Relaxed structures from a DFT study of Au on Ga's site in Ga2O3 (C2/m); on the Ga site with 6 O at 1.94 to 2.07 Å

They can include metastable forms, forms that only their symmetry keeps from distorting, and reference structures, such as a clean host or a free molecule. Many lattices were held, and may come from another functional. Learned potentials proposed many of the starting structures, and made any amorphous part.

A supercell with the defect (1 Au, 67 Ga and 102 O atoms, charge -2), relaxed in r2SCAN:
170
Lattice="-3.3507 -4.5598 -11.2842 -1.3888 -12.1593 5.641 -10.8679 6.0797 -5.6454" pbc="T T T"
Ga -13.495 1.526 -15.265
O -13.05 -4.563 -13.5
O -13.069 -1.524 -13.495
O -13.039 1.517 -13.489
Ga -10.196 -0.012 -12.952
Ga -10.198 -3.056 -12.945
O -9.181 -4.566 -12.668
O -9.21 -1.539 -12.642
Ga -13.408 -6.082 -12.346
Ga -13.433 -3.044 -12.34
Ga -13.425 -0.001 -12.332
O -11.533 -6.071 -11.674
O -5.373 -4.558 -11.651
O -11.546 -3.034 -11.657
O -11.536 -0.016 -11.648
O -13.571 -7.603 -10.946
O -7.427 -6.083 -10.937
O -13.587 -4.559 -10.94
O -7.447 -3.062 -10.902
Ga -11.704 -10.651 -10.254
Ga -11.711 -4.551 -10.257
Ga -11.69 1.523 -10.251
Ga -11.719 -7.603 -10.241
Ga -5.515 -6.069 -10.249
Ga -5.526 -3.031 -10.242
Ga -11.705 -1.517 -10.25
O -9.826 -7.599 -10.04
O -3.6 -6.066 -9.955
O -9.814 -4.538 -9.981
O -9.797 -1.528 -9.91
O -9.797 1.51 -9.908
Ga -8.811 -9.127 -9.67
Ga -8.818 -6.068 -9.679
Ga -8.794 -3.051 -9.592
Ga -8.802 -0.007 -9.611
O -12.067 -12.173 -9.083
O -12.078 -9.144 -9.106
O -5.701 -7.597 -9.113
O -12.077 -6.058 -9.107
O -5.809 -4.541 -9.105
O -12.068 -3.029 -9.09
O -5.879 -1.522 -9.07
O -12.06 0.004 -9.091
O -12.047 3.048 -9.095
O -8.126 -9.6 -8.011
O -8.13 -5.609 -8.024
O -8.335 -12.239 -7.806
O -8.33 -2.964 -7.828
O -8.313 0.021 -7.845
Au -8.146 -7.604 -7.613
Ga -5.443 -13.686 -7.296
Ga -5.468 -10.653 -7.304
Ga -11.575 -9.108 -7.321
Ga -5.455 -7.598 -7.268
Ga -11.574 -6.095 -7.321
Ga -5.452 -4.546 -7.309
Ga -11.582 -3.031 -7.319
Ga -5.423 -1.512 -7.296
Ga -11.583 0.008 -7.321
Ga -11.564 3.04 -7.329
O -10.649 -7.602 -7.069
O -4.442 -12.171 -7.019
O -10.601 -10.655 -7.022
O -4.455 -9.141 -7.021
O -4.447 -6.061 -7.02
O -10.597 -4.547 -7.033
O -4.427 -3.031 -7.019
O -10.591 -1.506 -7.021
O -10.576 1.518 -7.034
O -10.57 4.554 -7.031
Ga -8.684 -13.716 -6.653
Ga -2.53 -3.043 -6.681
Ga -8.671 -1.486 -6.678
Ga -8.667 1.535 -6.694
Ga -8.696 -10.693 -6.595
Ga -8.688 -4.51 -6.612
O -6.767 -13.708 -5.983
O -6.738 -10.716 -5.96
O -12.917 -9.141 -5.997
O -12.911 -6.057 -5.989
O -6.732 -4.486 -5.976
O -6.758 -1.489 -5.997
O -6.768 1.524 -5.995
O -6.511 -7.6 -5.748
O -8.838 -12.228 -5.251
O -2.733 -7.599 -5.286
O -2.711 -4.559 -5.285
O -8.827 -2.979 -5.276
O -2.689 -1.51 -5.284
O -8.824 0.006 -5.291
O -8.83 3.029 -5.292
O -8.786 -9.323 -5.218
O -8.783 -5.881 -5.232
Ga -6.919 -12.156 -4.578
Ga -6.967 -9.102 -4.587
Ga -13.042 -7.599 -4.618
Ga -6.968 -6.094 -4.591
Ga -6.914 -3.037 -4.6
Ga -6.931 0.003 -4.605
Ga -6.948 3.038 -4.6
O -5 -15.191 -4.279
O -11.145 -7.609 -4.275
O -11.175 -4.567 -4.269
O -5.005 -3.007 -4.264
O -11.152 -1.537 -4.288
O -5.024 0.016 -4.26
O -11.125 1.501 -4.322
O -5.004 -12.174 -4.248
O -5.032 -9.147 -4.179
O -5.034 -6.043 -4.187
Ga -4.008 -13.682 -3.966
Ga -4.024 -10.647 -3.955
Ga -10.139 -9.134 -4.019
Ga -4.081 -7.594 -3.979
Ga -10.133 -6.087 -4.03
Ga -4.033 -4.539 -3.965
Ga -10.167 -3.059 -3.988
Ga -4.014 -1.495 -3.974
Ga -10.163 -0.018 -3.989
Ga -10.173 3.035 -3.989
O -7.248 -10.662 -3.402
O -7.367 -7.596 -3.376
O -7.255 -4.528 -3.421
O -7.288 -1.512 -3.446
O -7.303 1.514 -3.439
O -3.544 -13.679 -2.192
O -3.554 -10.639 -2.177
O -9.72 -9.125 -2.216
O -3.572 -7.595 -2.195
O -9.72 -6.085 -2.227
O -3.54 -4.547 -2.197
O -9.698 -3.043 -2.217
O -3.548 -1.51 -2.203
O -3.572 1.504 -2.187
Ga -6.813 -4.549 -1.657
Ga -6.83 -1.526 -1.671
Ga -6.803 -10.634 -1.641
Ga -6.825 -7.589 -1.641
O -11.957 -4.564 -1.378
O -5.807 -3.028 -1.391
O -5.811 -12.158 -1.344
O -5.828 -9.106 -1.326
O -5.822 -6.07 -1.349
Ga -10.052 -7.602 -1.075
Ga -10.045 -4.571 -1.075
Ga -3.909 -12.157 -1.029
Ga -3.925 -9.107 -1.031
Ga -3.918 -6.073 -1.043
Ga -3.902 -3.035 -1.044
Ga -3.918 -0.011 -1.032
O -2.041 -9.104 -0.352
O -8.178 -7.611 -0.356
O -2.037 -6.077 -0.366
O -8.175 -4.571 -0.385
O -2.02 -3.033 -0.377
O -10.221 -6.086 0.333
O -4.094 -10.622 0.378
O -4.095 -7.585 0.388
O -4.077 -4.545 0.352
Ga -2.201 -10.644 1.05
Ga -2.196 -7.61 1.045
Ga -2.173 -4.568 1.037
O -6.46 -6.097 1.326
O -6.432 -9.107 1.391
Ga -5.428 -10.618 1.681
Ga -5.431 -7.581 1.708
O -2.561 -12.168 2.203
O -2.557 -9.126 2.212
O -2.467 -6.098 2.183
Ga -2.078 -12.164 3.97
